Relaxed surfaces of Sr3GeS4 (R3m)

Miller indices refer to the conventional cell with roughly a = 8.4 Å, c = 10.3 Å. A slab's termination, or an adsorbate's site, needn't be the most stable one. Unless it was free, the lattice is the bulk crystal's, which may come from another functional.

A (11-20) slab (3 Ge, 12 S and 9 Sr atoms), relaxed in r2SCAN+rVV10:
24
Lattice="5.959 0 0 -0.1244 8.3823 0 0 0 28.0797" pbc="T T F"
S 0.039 1.958 7.905
Sr 2.992 1.983 7.95
Ge 0.158 0.322 9.749
S 2.966 4.153 9.795
S 2.517 0.016 9.854
Sr -0.02 4.17 9.874
S 5.903 1.834 11.634
Sr 2.889 6.28 11.875
Sr 2.921 2.103 11.951
S -0.084 6.02 12.207
S 2.505 4.223 14.04
Ge 0.081 4.429 14.04
Sr -0.116 8.362 14.04
S 2.87 8.378 14.04
S -0.084 6.02 15.872
Sr 2.921 2.103 16.128
Sr 2.889 6.28 16.205
S 5.903 1.834 16.446
S 2.517 0.016 18.226
Sr -0.02 4.17 18.206
Ge 0.158 0.322 18.331
S 2.966 4.153 18.284
Sr 2.992 1.983 20.13
S 0.039 1.958 20.175

A (11-20) slab (5 Ge, 20 S and 15 Sr atoms), relaxed in r2SCAN+rVV10 with the first 12 atoms held:
40
Lattice="5.959 0 0 -0.1244 8.3823 0 0 0 36.5508" pbc="T T F"
S -0.081 6.013 15.869
Sr 2.885 6.298 16.144
Sr 2.947 2.107 16.171
S -0.019 1.822 16.446
S 2.582 0.012 18.275
Ge 0.159 0.229 18.275
Sr -0.044 4.189 18.275
S 2.941 4.225 18.275
S -0.019 1.822 20.104
Sr 2.947 2.107 20.38
Sr 2.885 6.298 20.407
S -0.081 6.013 20.682
S 0.055 1.966 7.906
Sr 3.009 1.987 7.957
Ge 0.169 0.328 9.749
S 2.98 4.162 9.797
S 2.525 0.019 9.856
Sr -0.006 4.179 9.875
S 5.915 1.842 11.632
Sr 2.902 6.286 11.875
Sr 2.934 2.111 11.951
S -0.07 6.025 12.21
S 3.006 0.019 14.043
S 2.519 4.213 14.046
Ge 0.091 4.427 14.045
Sr -0.104 8.375 14.039
S 3.006 0.019 22.508
S 2.519 4.213 22.504
Ge 0.091 4.427 22.506
Sr -0.104 8.375 22.512
S -0.07 6.025 24.341
Sr 2.934 2.111 24.6
Sr 2.902 6.286 24.676
S 5.915 1.842 24.918
S 2.525 0.019 26.695
Sr -0.006 4.179 26.676
Ge 0.169 0.328 26.802
S 2.98 4.162 26.754
S 0.055 1.966 28.644
Sr 3.009 1.987 28.594
